Relaxed crystal structures

La2NiPtO6 (P21/c), relaxed in r2SCAN+U:
{"group": "P2_1/c", "cell": {"a": 5.571, "b": 5.671, "c": 9.664, "beta": 125.09}, "sites": [["La", "4e", 0.2386, 0.0489, 0.7495], ["Ni", "2a", 0, 0, 0], ["Pt", "2d", 0.5, 0, 0.5], ["O", "4e", 0.1616, 0.2046, 0.4539], ["O", "4e", 0.251, 0.7092, 0.4533], ["O", "4e", 0.3385, 0.0201, 0.2516]]}

Ni3Pt2O8 (C2/m), relaxed in r2SCAN+U:
{"group": "C2/m", "cell": {"a": 10.195, "b": 6.076, "c": 5.805, "beta": 123.44}, "sites": [["Ni", "2a", 0, 0, 0], ["Ni", "2d", 0, 0.5, 0.5], ["Ni", "2b", 0, 0.5, 0], ["Pt", "4e", 0.25, 0.25, 0], ["O", "4i", 0.2467, 0, 0.2232], ["O", "4i", 0.7213, 0, 0.1973], ["O", "8j", 0.9857, 0.2776, 0.2114]]}

Ni5Pt2O10 (C2/m), relaxed in r2SCAN+U:
{"group": "C2/m", "cell": {"a": 5.259, "b": 14.698, "c": 5.106, "beta": 110.64}, "sites": [["Ni", "2a", 0, 0, 0], ["Ni", "4g", 0, 0.4062, 0], ["Ni", "4h", 0, 0.1008, 0.5], ["Pt", "4g", 0, 0.1996, 0], ["O", "4i", 0.2155, 0, 0.7736], ["O", "8j", 0.2114, 0.0944, 0.2192], ["O", "8j", 0.2438, 0.3048, 0.2128]]}
